Relaxed surfaces of SnHf3O8 (P-1)

Miller indices refer to the conventional cell with roughly a = 5.1 Å, b = 5.3 Å, c = 10.3 Å, alpha = 90.0°, beta = 90.0°, gamma = 99.2°. A slab's termination, or an adsorbate's site, needn't be the most stable one. Unless it was free, the lattice is the bulk crystal's, which may come from another functional.

A (-112) slab (24 Hf, 64 O and 8 Sn atoms), relaxed in r2SCAN:
96
Lattice="6.9206 0 0 -0.1655 12.9753 0 0 0 26.7623" pbc="T T F"
O 1.943 5.405 7.462
O 5.271 11.879 7.544
O 4.997 6.302 7.93
O 3.502 9.507 8.001
O 1.398 12.825 7.995
O 0.235 2.963 8.115
Hf 0.21 5.278 8.383
O 3.318 3.257 8.51
O 0.292 7.328 8.511
O 6.671 9.719 8.465
Hf 3.557 11.735 8.463
O 3.838 0.843 8.594
Sn 1.889 1.759 8.613
Hf 5.169 8.217 8.611
Hf 3.365 5.313 8.845
Sn 1.637 8.831 8.879
Hf 6.737 11.793 8.916
Hf 5.225 2.331 8.964
O 3.096 7.422 9.44
O 6.467 0.86 9.546
O 5.431 4.349 9.527
O 1.848 10.788 9.547
O 1.433 5.041 9.917
O 4.823 11.386 9.972
O 1.904 1.52 10.613
O 5.324 8.001 10.568
O 4.806 2.255 11.021
O 1.275 8.643 10.989
O 3.617 5.426 11.145
O 0.147 12.018 11.104
Hf 3.37 7.675 11.521
Hf -0.002 1.152 11.555
Sn 5.223 4.242 11.666
Hf 1.531 10.677 11.715
O 0.137 3.22 11.782
O 3.467 9.66 11.799
Hf 1.558 4.744 11.916
O 6.563 5.746 11.851
O 2.94 12.183 11.86
Sn 4.796 11.204 11.97
Hf 6.669 7.719 12.134
Hf 3.282 1.239 12.157
O 6.359 9.927 12.514
O 5.328 0.214 12.61
O 2.859 3.336 12.584
O 1.817 6.772 12.647
O 4.746 7.434 13.01
O 1.381 0.898 13.08
O 5.159 3.972 13.682
O 1.628 10.412 13.752
O 4.557 11.074 14.115
O 3.681 1.534 14.178
O 1.211 4.657 14.152
O 0.015 7.919 14.248
Hf 3.257 3.632 14.605
Hf 6.626 10.127 14.629
Hf 4.982 0.127 14.846
Sn 1.578 6.642 14.792
O 3.434 5.662 14.903
O 6.731 12.099 14.911
O 6.402 1.651 14.981
Hf 4.843 7.169 15.048
O 2.907 8.185 14.963
Sn 1.317 0.628 15.096
Hf 6.542 3.718 15.207
Hf 3.004 10.171 15.241
O 2.757 12.42 15.617
O 1.733 2.616 15.741
O 6.227 5.827 15.659
O 5.099 9.203 15.773
O 4.635 3.35 16.15
O 1.05 9.845 16.194
O 1.551 6.46 16.79
O 4.941 12.805 16.845
O 1.109 0.522 17.235
O 0.073 4.01 17.216
O 4.526 7.058 17.215
O 3.278 10.424 17.322
Hf 1.314 2.539 17.798
Hf 6.558 6.052 17.846
Sn 4.737 9.015 17.884
Hf 3.009 12.533 17.918
Sn 4.65 3.112 18.149
O 2.702 4.028 18.168
Hf 1.205 9.628 18.152
O 3.221 1.614 18.252
Hf 2.817 6.11 18.299
O 6.624 8.127 18.297
O 6.082 10.518 18.251
Hf 6.164 12.568 18.379
O 6.304 1.907 18.647
O 4.976 5.02 18.768
O 2.872 8.338 18.762
O 1.377 11.544 18.832
O 1.103 5.967 19.218
O 4.431 12.441 19.3

A (-112) slab (24 Hf, 64 O and 8 Sn atoms), relaxed in r2SCAN:
96
Lattice="6.9206 0 0 -0.1655 12.9753 0 0 0 29.2165" pbc="T T F"
O 1.848 5.414 8.683
O 5.337 11.86 8.738
O 6.434 3.398 8.81
O 4.924 6.259 9.194
O 3.539 9.488 9.212
O 1.549 12.665 9.168
Hf 0.025 5.242 9.522
O 0.219 7.358 9.63
Hf 3.62 11.645 9.644
O 6.663 9.734 9.727
O 3.954 0.77 9.839
O 3.185 3.188 9.754
Hf 5.147 8.177 9.834
Sn 2.039 1.509 9.962
Hf 5.223 2.442 10.058
Hf 3.206 5.292 10.059
Sn 1.601 8.789 10.104
Hf -0.137 11.743 10.101
O 6.838 1.196 10.535
O 3.04 7.404 10.657
O 1.887 10.729 10.774
O 5.35 4.345 10.878
O 1.313 4.964 11.102
O 4.879 11.431 11.195
O 5.299 7.977 11.792
O 2.003 1.501 11.928
O 4.889 2.16 12.234
O 1.244 8.628 12.209
O 0.213 12.106 12.201
O 3.538 5.456 12.392
Hf 0.035 1.191 12.757
Hf 3.344 7.661 12.751
Sn 5.17 4.214 12.918
Hf 1.525 10.686 12.915
O 0.147 3.221 13.039
O 3.45 9.665 12.982
Hf 1.518 4.756 13.109
O 6.519 5.744 13.103
O 2.948 12.179 13.114
Sn 4.778 11.197 13.201
Hf 3.371 1.229 13.418
Hf 6.641 7.705 13.368
O 6.39 9.976 13.707
O 5.38 0.188 13.844
O 2.889 3.352 13.771
O 1.78 6.796 13.881
O 1.386 0.92 14.297
O 4.722 7.479 14.255
O 5.154 3.95 14.92
O 1.652 10.367 14.962
O 4.593 11.05 15.336
O 3.65 1.519 15.446
O 1.16 4.682 15.372
O -0.016 7.87 15.509
Hf 3.169 3.641 15.799
Hf 6.654 10.141 15.849
Sn 1.596 6.649 16.016
Hf 5.021 0.114 16.108
O 3.426 5.667 16.103
O -0.145 12.102 16.113
O 6.393 1.649 16.178
O 2.924 8.181 16.234
Sn 1.369 0.657 16.298
Hf 4.849 7.16 16.302
Hf 6.504 3.68 16.459
Hf 3.03 10.185 16.466
O 2.836 12.39 16.824
O 1.651 2.711 16.982
O 6.161 5.739 17.016
O 5.13 9.217 17.008
O 4.536 3.37 17.289
O 1.075 9.868 17.425
O 1.495 6.415 18.021
O 5.061 12.882 18.115
O 1.189 0.526 18.339
O 4.487 7.117 18.443
O 3.334 10.442 18.559
O 6.622 3.674 18.682
Hf 6.511 6.103 19.115
Sn 4.773 9.057 19.112
Hf 1.316 2.429 19.158
Hf 3.168 12.554 19.157
Sn 4.501 3.361 19.254
O 2.586 4.1 19.378
Hf 1.227 9.669 19.383
O 3.354 1.682 19.462
O 6.631 8.112 19.489
Hf 2.754 6.201 19.572
O 6.155 10.487 19.586
Hf 6.349 12.604 19.694
O 4.825 5.181 20.048
O 2.835 8.358 20.005
O 1.45 11.587 20.022
O 0.105 1.472 20.407
O 1.037 5.986 20.479
O 4.526 12.431 20.533

A (1-12) slab (24 Hf, 64 O and 8 Sn atoms), relaxed in r2SCAN:
96
Lattice="6.9206 0 0 0.5967 12.8496 0 0 0 26.9087" pbc="T T F"
O 3.722 5.885 7.462
O 0.642 12.232 7.528
O 3.508 11.369 7.928
O 6.808 5.151 8.025
O 2.065 8.307 8.011
O 5.225 1.783 8.063
Hf 2.006 6.116 8.407
O 1.495 1.619 8.537
O 2.051 4.005 8.528
O 5.296 8.041 8.526
Sn 5.818 12.518 8.483
O 5.764 10.464 8.635
Hf 6.982 3.178 8.661
Hf 3.764 9.538 8.694
Hf 3.403 2.516 8.942
Sn 5.132 6.017 8.865
Hf 2.045 12.414 8.885
Hf 7.194 8.944 8.99
O 4.924 3.891 9.439
O 3.599 0.488 9.595
O 1.747 10.302 9.619
O 0.59 7.044 9.702
O 3.297 6.391 9.952
O 7.131 12.793 10.008
O 0.239 3.356 10.596
O 4.025 9.738 10.679
O 3.079 2.738 11.007
O 5.518 5.885 11.044
O 6.717 9.053 11.008
O 2.379 12.252 11.241
Hf 5.22 3.71 11.564
Sn 2.183 10.149 11.64
Hf 3.343 0.703 11.764
O 5.286 1.691 11.806
Hf 7.09 7.11 11.767
O 1.588 5.611 11.912
O 2.095 8.14 11.901
Hf 6.661 0.148 11.966
Hf 3.498 6.589 11.973
O 5.316 12.051 11.965
Sn 1.538 3.622 12.174
Hf 5.417 10.049 12.225
O 1.279 1.517 12.561
O 3.83 4.64 12.721
O 5.057 7.856 12.687
O 0.563 10.952 12.691
O 6.605 3.987 13.048
O 3.517 10.347 13.144
O 3.454 0.976 13.765
O 0.366 7.336 13.861
O 6.407 0.372 14.217
O 1.913 3.468 14.222
O 3.14 6.684 14.188
O 5.692 9.806 14.348
Hf 1.554 1.275 14.684
Sn 5.433 7.702 14.735
Hf 3.473 4.735 14.936
Hf 7.231 11.175 14.943
O 2.252 12.122 14.944
O 4.875 3.184 15.008
O 5.383 5.713 14.996
Hf 6.801 4.213 15.142
O 1.685 9.632 15.103
Hf 3.628 10.621 15.145
Sn 4.788 1.174 15.268
Hf 1.751 7.614 15.344
O 5.188 11.921 15.668
O 0.254 2.271 15.901
O 1.453 5.438 15.864
O 3.892 8.586 15.902
O 2.946 1.586 16.23
O 6.732 7.968 16.313
O 7.357 11.381 16.9
O 3.674 4.933 16.957
O 6.381 4.28 17.207
O 5.224 1.021 17.289
O 3.372 10.835 17.314
O 2.047 7.433 17.47
Hf 6.698 2.38 17.918
Sn 1.839 5.307 18.043
Hf 3.568 8.808 17.967
Hf 5.523 11.759 18.024
Hf 3.207 1.786 18.215
Hf 6.909 8.145 18.248
O 1.207 0.86 18.274
O 1.675 3.283 18.383
O 4.92 7.319 18.381
O 5.476 9.704 18.372
Sn 1.749 11.655 18.426
Hf 4.965 5.208 18.502
O 1.746 9.54 18.845
O 4.906 3.017 18.898
O 7.083 6.173 18.884
O 4.059 12.804 18.98
O 3.249 5.438 19.447
O 6.926 11.942 19.38

A (112) slab (24 Hf, 64 O and 8 Sn atoms), relaxed in r2SCAN:
96
Lattice="7.9076 0 0 -0.4257 12.2117 0 0 0 25.9444" pbc="T T F"
O 7.127 5.371 7.526
O 2.991 11.423 7.594
O 6.183 2.451 7.771
O 1.907 8.635 7.788
O 2.908 2.115 7.875
O 6.618 8.274 7.875
O 4.03 5.325 8.125
O -0.103 11.51 8.163
Hf 2.138 0.372 8.504
Hf 5.805 6.545 8.488
Hf 4.338 3.288 8.578
Sn 7.657 3.763 8.573
Sn 0.174 9.387 8.619
O 4.081 7.839 8.719
Hf 3.495 9.835 8.702
Hf 2.347 6.715 8.781
Hf 6.547 0.603 8.872
O 0.377 1.835 9.178
O 1.369 4.859 9.223
O 5.122 11.03 9.268
O 4.958 1.546 9.729
O 6.059 4.345 9.705
O 1.853 10.468 9.72
O 0.749 7.634 9.755
O 3.429 3.505 10.43
O 7.162 9.616 10.449
O 2.409 0.666 10.548
O 6.004 6.839 10.534
O 2.92 6.4 10.721
O 7.077 0.221 10.818
O 3.948 9.449 10.967
O 0.251 3.451 11.25
Hf 1.947 4.585 11.329
Hf 5.698 10.634 11.313
Hf 0.647 1.479 11.466
Sn 4.052 1.789 11.502
Sn 4.37 7.516 11.623
Hf -0.131 7.882 11.565
Hf 6.413 4.748 11.687
Hf 2.255 10.873 11.711
O 0.252 5.903 11.85
O 4.036 12.013 12.034
O 5.508 2.959 12.233
O 1.292 9.139 12.247
O 2.367 2.44 12.537
O 5.971 8.613 12.527
O 4.901 5.776 12.627
O 0.814 11.928 12.586
O 7.61 1.601 13.317
O 2.236 4.937 13.407
O 3.363 7.66 13.358
O 6.114 10.976 13.417
O 7.002 4.418 13.712
O 2.886 10.449 13.698
O 0.141 7.575 13.91
O 4.351 1.474 14.095
Hf 1.923 8.715 14.234
Hf 6.098 2.628 14.257
Sn -0.193 12.072 14.321
Sn 0.551 5.588 14.442
Hf 4.308 11.706 14.38
Hf 3.957 5.898 14.478
Hf 2.656 2.792 14.616
Hf 6.387 8.954 14.631
O 4.353 3.926 14.694
O 0.229 10.139 14.977
O 5.434 7.155 15.127
O 1.683 0.977 15.223
O 6.507 0.537 15.41
O 2.194 6.711 15.396
O 1.174 3.872 15.515
O 4.923 9.972 15.495
O 6.452 3.031 16.239
O 7.553 5.83 16.215
O 2.325 9.12 16.224
O 3.429 11.954 16.189
O 3.234 2.518 16.721
O 6.963 8.558 16.676
O 4.226 5.542 16.766
Hf 5.963 6.773 17.072
Hf 2.256 0.661 17.163
Hf 0.682 9.753 17.242
O 0.097 11.75 17.225
Sn 4.003 10.201 17.325
Sn 4.854 3.614 17.372
Hf 0.266 4.089 17.366
Hf 2.466 7.005 17.44
Hf 6.706 0.831 17.456
O 0.573 2.052 17.82
O 4.28 8.078 17.782
O 1.695 5.262 18.069
O 5.467 11.315 18.07
O 6.328 4.926 18.174
O 2.271 10.953 18.157
O 1.187 8.166 18.35
O 5.384 2.005 18.418
